Relaxed point defects in LuCo2P2 (I4/mmm)

Each is one defect in a periodic cell, named by the atoms that it adds and removes. Nearby atoms may have rearranged, and its site needn't be the most stable one. Unless it was free, the lattice is the bulk crystal's, which may come from another functional.

One interstitial H atom (Co16HLu8P16, net moment 0.1 μB), relaxed in r2SCAN with the lattice free:
41
Lattice="3.8049 3.815 0 -3.8049 0 18.3518 0 0 36.7036" pbc="T T T"
Lu 3.758 3.813 9.141
P 1.906 1.999 10.355
Co 0.004 1.905 11.459
Co 1.906 3.813 11.529
Co 0.004 1.905 16.06
Co 1.906 3.813 16.059
Lu 0.003 3.813 18.351
P -1.899 1.906 19.506
Co 0.004 1.905 20.64
Co 1.906 3.813 20.635
P 0.005 3.813 21.774
Lu -1.899 1.905 22.927
P 0.007 3.813 24.085
Co 0.004 1.905 25.224
Co 1.906 3.813 25.232
P -1.899 1.908 26.347
H 1.906 3.813 28.221
Co 0.004 1.905 29.811
Co 1.906 3.813 29.757
P 0.017 3.813 30.974
P 3.795 3.813 30.974
Lu -1.899 1.898 32.127
Lu 1.906 1.912 32.127
P 0.007 3.813 33.281
Co 0.004 1.905 34.411
Co 1.906 3.813 34.42
P -1.899 1.907 35.547
Lu 0.005 3.813 36.703
P -1.899 1.904 37.858
Co 0.004 1.905 38.992
Co 1.906 3.813 38.99
P 0.003 3.813 40.126
Lu -1.899 1.905 41.278
P 0.001 3.813 42.437
Co 0.004 1.905 43.576
Co 1.906 3.813 43.566
P -1.899 1.902 44.699
Lu 0.055 3.813 45.844
P -1.899 1.811 47.059
P 0 3.813 51.632
P -1.899 1.903 53.899
